Relaxed surfaces of CsLi3Pt8Al16 (R-3m)

Miller indices refer to the conventional cell with roughly a = 4.2 Å, c = 92.7 Å. A slab's termination, or an adsorbate's site, needn't be the most stable one. Unless it was free, the lattice is the bulk crystal's, which may come from another functional.

A (11-29) slab (80 Al, 5 Cs, 15 Li and 40 Pt atoms), relaxed in r2SCAN with the first 69 atoms held:
140
Lattice="7.3758 0 0 -1.2293 31.3844 0 0 0 29.7501" pbc="T T F"
Pt 6.146 22.042 12.431
Pt 6.146 1.219 12.452
Pt 2.459 11.691 12.454
Al 3.688 2.044 12.623
Al 0 12.313 12.583
Al 3.688 22.975 12.625
Li 4.917 13.309 12.79
Al 6.146 3.642 12.956
Al 2.459 14.305 12.997
Al 6.146 24.574 12.957
Pt 3.688 4.575 13.15
Pt 0 14.927 13.127
Pt 3.688 25.399 13.129
Al 1.229 25.844 13.222
Al 1.229 5.208 13.281
Al 4.917 15.893 13.328
Li 6.146 6.208 13.489
Al 0 17.4 13.641
Al 3.688 7.197 13.695
Pt 1.229 7.809 13.822
Pt 4.917 18.375 13.844
Cs 6.146 28.784 13.833
Al 6.146 8.784 14.025
Al 2.459 18.987 13.971
Li 0 19.976 14.176
Al 1.229 10.292 14.338
Al 4.917 0.34 14.444
Al 4.917 20.976 14.384
Pt 2.459 0.786 14.537
Pt 6.146 11.257 14.539
Pt 2.459 21.609 14.516
Al 0 1.61 14.708
Al 3.688 11.88 14.668
Al 0 22.542 14.71
Li 1.229 12.875 14.875
Al 2.459 3.209 15.04
Al 2.459 24.141 15.042
Al 6.146 13.871 15.082
Pt 0 4.142 15.234
Pt 3.688 14.494 15.211
Pt 0 24.965 15.214
Al 4.917 25.411 15.306
Al 4.917 4.775 15.366
Al 1.229 15.459 15.412
Li 2.459 5.775 15.574
Al 3.688 16.967 15.726
Al 0 6.764 15.779
Pt 4.917 7.375 15.906
Pt 1.229 17.942 15.928
Cs 2.459 28.351 15.917
Al 2.459 8.351 16.109
Al 6.146 18.554 16.055
Li 3.688 19.542 16.261
Al 4.917 9.858 16.423
Al 1.229 20.542 16.469
Al 0 31.291 16.529
Pt 6.146 0.352 16.621
Pt 2.459 10.824 16.623
Pt 6.146 21.176 16.601
Al 3.688 1.177 16.793
Al 0 11.446 16.753
Al 3.688 22.108 16.794
Li 4.917 12.442 16.96
Al 6.146 2.776 17.125
Al 6.146 23.707 17.127
Al 2.459 13.438 17.167
Pt 3.688 3.708 17.319
Pt 0 14.06 17.296
Pt 3.688 24.532 17.298
Li 6.215 7.645 8.006
Pt 6.381 2.469 8.511
Al 1.333 3.58 8.517
Al 3.974 3.008 8.593
Al 6.092 4.857 8.824
Pt 3.556 5.421 9.049
Al 1.119 6.275 9.08
Al 3.64 7.992 9.509
Pt 1.146 8.681 9.757
Al 6.109 9.642 9.965
Al 4.998 1.22 10.264
Pt 2.53 1.794 10.343
Al 1.136 11.092 10.304
Li 1.22 13.813 10.402
Pt 6.186 12.119 10.477
Al 3.773 12.831 10.524
Al 0.074 2.466 10.699
Al 6.043 14.669 10.908
Cs 2.505 29.06 10.877
Al 2.493 4.146 10.988
Pt 0.017 4.994 11.118
Pt 3.621 15.323 11.137
Al 4.921 5.755 11.163
Li 2.422 6.677 11.43
Al 1.273 16.359 11.366
Al -0.079 7.566 11.565
Al 3.64 17.76 11.671
Li 3.687 20.46 11.731
Pt 4.868 8.263 11.783
Al 2.444 9.216 11.924
Pt 1.282 18.806 11.875
Al 6.237 19.513 11.905
Al 1.284 0.694 12.33
Al 4.897 10.75 12.25
Al 1.165 21.367 12.256
Al 1.175 25.082 17.432
Al 1.292 4.382 17.496
Al 4.938 14.994 17.497
Al 3.597 6.237 17.846
Al 0.017 16.528 17.82
Pt 1.178 6.943 17.875
Li 6.147 5.292 18.004
Pt 4.97 17.481 17.961
Al 6.194 7.988 18.08
Al 2.542 18.184 18.188
Li 0.041 19.071 18.33
Al 1.185 9.388 18.383
Cs 5.893 28.004 18.396
Pt 6.215 10.425 18.613
Al 4.92 19.991 18.582
Pt 2.447 20.758 18.652
Al 3.792 11.072 18.842
Al -0.034 21.614 18.756
Al 2.376 23.288 19.047
Al 6.067 12.918 19.227
Li 1.241 11.927 19.345
Pt 3.65 13.617 19.273
Pt -0.082 23.983 19.395
Al 1.317 14.633 19.454
Al 4.831 24.537 19.517
Al 3.724 16.096 19.771
Pt 1.31 17.041 19.983
Al 6.191 17.727 20.239
Al 1.374 19.42 20.682
Pt 6.318 20.301 20.695
Al 3.781 20.789 20.966
Al 5.903 22.721 21.141
Al 1.17 22.071 21.214
Pt 3.481 23.197 21.229
Li 3.608 18.019 21.778
Cs 1.455 25.821 22.098

A (01-12) slab (48 Al, 3 Cs, 9 Li and 24 Pt atoms), relaxed in r2SCAN with the first 36 atoms held:
84
Lattice="4.2584 0 0 0 30.8257 0 0 0 29.1128" pbc="T T F"
Pt 2.129 2.761 12.381
Al 0 18.892 12.439
Al 2.129 5.228 12.579
Li 0 21.514 12.649
Li 2.129 7.841 12.788
Al 0 24.127 12.858
Al 2.129 10.463 12.998
Pt 0 26.594 13.055
Pt 2.129 12.981 13.199
Al 2.129 15.642 13.412
Al 0 2.209 13.571
Al 2.129 20.41 13.794
Al 0 6.724 13.932
Pt 2.129 23.079 14.007
Pt 0 9.372 14.144
Al 2.129 25.657 14.213
Al 0 11.9 14.346
Li 0 14.53 14.556
Cs 2.129 29.943 14.556
Al 0 17.161 14.767
Al 2.129 3.404 14.899
Pt 0 19.689 14.969
Pt 2.129 5.982 15.106
Al 0 22.336 15.181
Al 2.129 8.651 15.319
Al 0 26.852 15.542
Al 2.129 13.418 15.701
Pt 2.129 16.08 15.914
Pt 0 2.467 16.058
Al 2.129 18.598 16.115
Al 0 4.934 16.255
Li 2.129 21.22 16.325
Li 0 7.546 16.464
Al 2.129 23.833 16.534
Al 0 10.169 16.674
Pt 2.129 26.3 16.731
Al 0 27.21 8.288
Li 2.129 21.743 8.866
Al 2.129 24.429 9.415
Pt 2.129 26.849 9.403
Al 0 20.718 10.219
Pt 0 23.316 10.294
Cs 0 30.482 10.32
Al 2.129 7.097 10.377
Pt 2.129 9.683 10.643
Li 2.129 14.933 10.636
Al 0 25.878 10.636
Al 2.129 12.139 10.822
Pt 2.129 19.998 11.34
Al 0 3.795 11.37
Pt 0 6.287 11.442
Al 2.129 17.53 11.363
Al 2.129 22.588 11.504
Al 0 8.887 11.557
Al 2.129 27.236 11.85
Al 0 13.813 11.986
Pt 0 16.359 12.223
Pt 0 12.698 16.881
Al 0 15.326 17.081
Al 2.129 1.792 17.248
Al 2.129 6.488 17.634
Al 0 20.272 17.583
Pt 0 22.81 17.647
Al 0 25.299 17.734
Pt 2.129 9.086 17.79
Al 2.129 11.628 17.933
Li 2.129 14.219 18.129
Al 2.129 16.817 18.443
Al 0 3.12 18.487
Pt 2.129 19.333 18.53
Pt 0 5.706 18.814
Al 2.129 21.901 18.755
Cs 0 29.367 18.802
Al 0 8.255 19.028
Al 0 13.175 19.439
Al 0 18.265 19.452
Al 2.129 4.536 19.62
Pt 0 15.769 19.551
Pt 2.129 2.123 19.703
Al 2.129 9.941 20.152
Pt 2.129 12.377 20.335
Li 2.129 7.132 20.415
Al 2.129 14.953 20.597
Al 0 1.752 20.809
